Relaxed structures: AlAs0.875P0.125/ZnS0.25Te0.75 on Zn0.75Cd0.25Se(110)

Each layer is strained to the substrate's lattice, and an alloy is one quasirandom cell.

Bulk AlAs0.875P0.125, strained in its (110) plane (16 Al, 14 As and 2 P atoms), relaxed in r2SCAN+rVV10:
32
Lattice="8.1515 0 0 0 11.528 0 0 0 7.8821" pbc="T T T"
Al 4.078 0.024 0.943
As 2.045 4.322 0.976
As 6.107 4.323 0.976
Al 4.083 5.76 0.985
Al 8.145 5.751 0.978
As 2.046 10.112 0.979
As 6.106 10.112 0.979
Al 8.15 11.516 0.983
As 4.083 1.441 2.964
As 8.144 1.441 2.965
Al 2.04 2.859 2.963
Al 6.112 2.868 2.956
As 4.084 7.231 2.962
As 8.143 7.229 2.962
Al 2.044 8.644 2.958
Al 6.107 8.681 2.998
As 2.045 4.324 4.935
As 6.107 4.323 4.935
Al 0 5.743 4.934
Al 4.076 5.752 4.926
As 2.045 10.114 4.932
P 6.105 10.11 4.933
Al 8.107 11.479 4.93
Al 4.118 11.516 4.967
P 4.084 1.438 6.888
As 8.145 1.444 6.888
Al 2.082 2.822 6.889
Al 6.07 2.83 6.896
As 4.084 7.23 6.891
As 8.143 7.231 6.891
Al 2.038 8.636 6.894
Al 6.113 8.673 6.856

Bulk ZnS0.25Te0.75, strained in its (110) plane (4 S, 12 Te and 16 Zn atoms), relaxed in r2SCAN+rVV10:
32
Lattice="8.1515 0 0 0 11.528 0 0 0 8.5162" pbc="T T T"
S 2.011 4.265 1.103
Te 6.132 4.259 1.095
Zn 0.166 5.687 1.062
Zn 3.902 5.656 1.086
S 1.996 10.097 1.096
Te 6.139 10.131 1.089
Zn 3.896 11.416 1.072
Zn 0.166 0.027 1.223
Zn 1.909 2.9 3.04
S 0.107 1.38 3.162
Te 4.022 1.392 3.169
Zn 6.3 2.68 3.183
Te 0.081 7.231 3.156
Te 3.979 7.224 3.165
Zn 6.102 8.632 3.172
Zn 2.032 8.942 3.202
Zn 0.178 0.06 5.151
Te 2.014 4.23 5.311
Te 6.139 4.252 5.287
Zn 0.029 5.838 5.316
Zn 4.047 5.792 5.31
S 1.994 10.106 5.294
Te 6.136 10.127 5.293
Zn 3.88 11.455 5.308
Te 0.077 1.346 7.468
Te 3.996 1.374 7.471
Zn 6.128 2.819 7.454
Te 0.085 7.23 7.482
Te 4.004 7.234 7.483
Zn 6.137 8.686 7.468
Zn 2.019 8.957 7.454
Zn 2.017 3.026 7.637

A superlattice of the two layers (32 Al, 28 As, 4 P, 8 S, 24 Te and 32 Zn atoms), relaxed in r2SCAN:
128
Lattice="8.1515 0 0 0 11.528 0 0 0 32.7966" pbc="T T T"
As 6.112 4.379 1.012
As 2.04 10.108 0.977
As 2.038 4.383 1.062
Al 0 5.747 1.127
Al 4.073 5.754 1.096
As 6.11 10.127 1.085
Al 0.006 11.467 1.104
Al 4.066 11.471 1.153
As 4.083 1.495 3.044
As 8.144 1.49 3.001
Al 2.038 2.898 3.016
Al 6.112 2.917 2.983
As 4.087 7.275 3.017
As 8.14 7.274 3.042
Al 2.04 8.667 2.974
Al 6.111 8.713 3.077
Al 4.118 0.028 5.031
As 2.046 4.356 4.996
As 6.108 4.355 4.98
Al 0.002 5.771 4.996
Al 4.076 5.784 4.977
As 2.046 10.15 4.957
P 6.106 10.152 4.999
Al 8.109 11.52 4.973
P 4.082 1.476 6.943
As 8.149 1.479 6.937
Al 6.072 2.864 6.943
As 4.084 7.269 6.936
As 8.147 7.27 6.94
Al 2.039 8.679 6.937
Al 6.115 8.71 6.91
Al 2.084 2.859 6.95
Al 0.001 0.027 8.919
Al 4.079 0.061 8.871
As 2.046 4.356 8.921
As 6.11 4.362 8.901
Al 4.083 5.796 8.912
Al 8.148 5.788 8.904
As 2.048 10.147 8.922
As 6.108 10.154 8.905
As 4.09 1.48 10.878
As 8.142 1.475 10.909
Al 2.042 2.887 10.908
Al 6.115 2.917 10.889
As 4.091 7.27 10.884
As 8.141 7.269 10.876
Al 2.046 8.672 10.909
Al 6.11 8.726 10.915
Al 0.018 5.794 12.847
Al 4.108 0.025 12.87
As 2.048 4.378 12.869
As 6.109 4.376 12.875
Al 4.065 5.809 12.859
As 2.051 10.147 12.897
P 6.106 10.14 12.856
Al 8.123 11.509 12.88
Al 6.077 2.744 14.726
Al 6.123 8.582 14.682
As 0.039 1.466 14.835
P 4.039 1.481 14.753
Al 2.074 2.866 14.797
As 0.045 7.258 14.8
As 4.041 7.251 14.84
Al 2.037 8.7 14.884
Zn 3.91 0.024 16.575
S 2.023 4.191 16.744
Zn 0.159 5.713 16.651
Zn 3.914 5.695 16.704
Zn 0.164 0.088 16.822
S 2.032 10.084 16.814
Te 6.125 10.131 16.793
Te 6.132 4.233 16.882
Zn 1.916 2.844 18.735
Te 4.021 1.321 18.844
Te 0.086 7.179 18.846
S 0.112 1.318 18.875
Zn 6.303 2.609 18.94
Te 3.981 7.168 18.88
Zn 6.101 8.594 18.878
Zn 2.041 8.895 18.935
Zn 0.183 0.02 20.868
Te 2.011 4.185 20.999
Te 6.14 4.204 21.018
Zn 4.048 5.742 21.03
Zn 0.026 5.797 21.026
S 1.999 10.068 21.012
Te 6.141 10.083 21.005
Zn 3.886 11.417 21.008
Te 0.073 1.304 23.182
Te 3.998 1.329 23.183
Zn 6.127 2.783 23.189
Te 0.077 7.185 23.199
Te 4.004 7.188 23.198
Zn 6.132 8.651 23.191
Zn 2.017 8.902 23.156
Zn 2.017 2.982 23.33
S 2.004 4.224 25.317
Te 6.128 4.22 25.343
Zn 3.895 5.615 25.317
Zn 0.158 5.656 25.31
S 1.994 10.05 25.313
Te 6.13 10.081 25.34
Zn 3.888 11.377 25.309
Zn 0.159 11.499 25.441
Zn 1.902 2.858 27.255
S 0.103 1.332 27.375
Te 4.013 1.348 27.413
Zn 6.297 2.623 27.417
Te 0.08 7.183 27.419
Te 3.971 7.177 27.403
Zn 6.098 8.583 27.431
Zn 2.027 8.901 27.417
Zn 0.149 0.02 29.361
Te 2.003 4.169 29.536
Te 6.137 4.181 29.529
Zn 4.055 5.711 29.528
S 1.991 10.09 29.491
Zn 0.008 5.775 29.584
Te 6.132 10.077 29.558
Zn 3.895 11.424 29.568
Zn 2.028 8.935 31.629
Te 0.018 1.354 31.667
Te 4.055 1.372 31.742
Te 0.024 7.232 31.726
Te 4.046 7.221 31.668
Zn 6.126 2.975 31.847
Zn 2.022 2.999 31.896
Zn 6.113 8.808 31.867
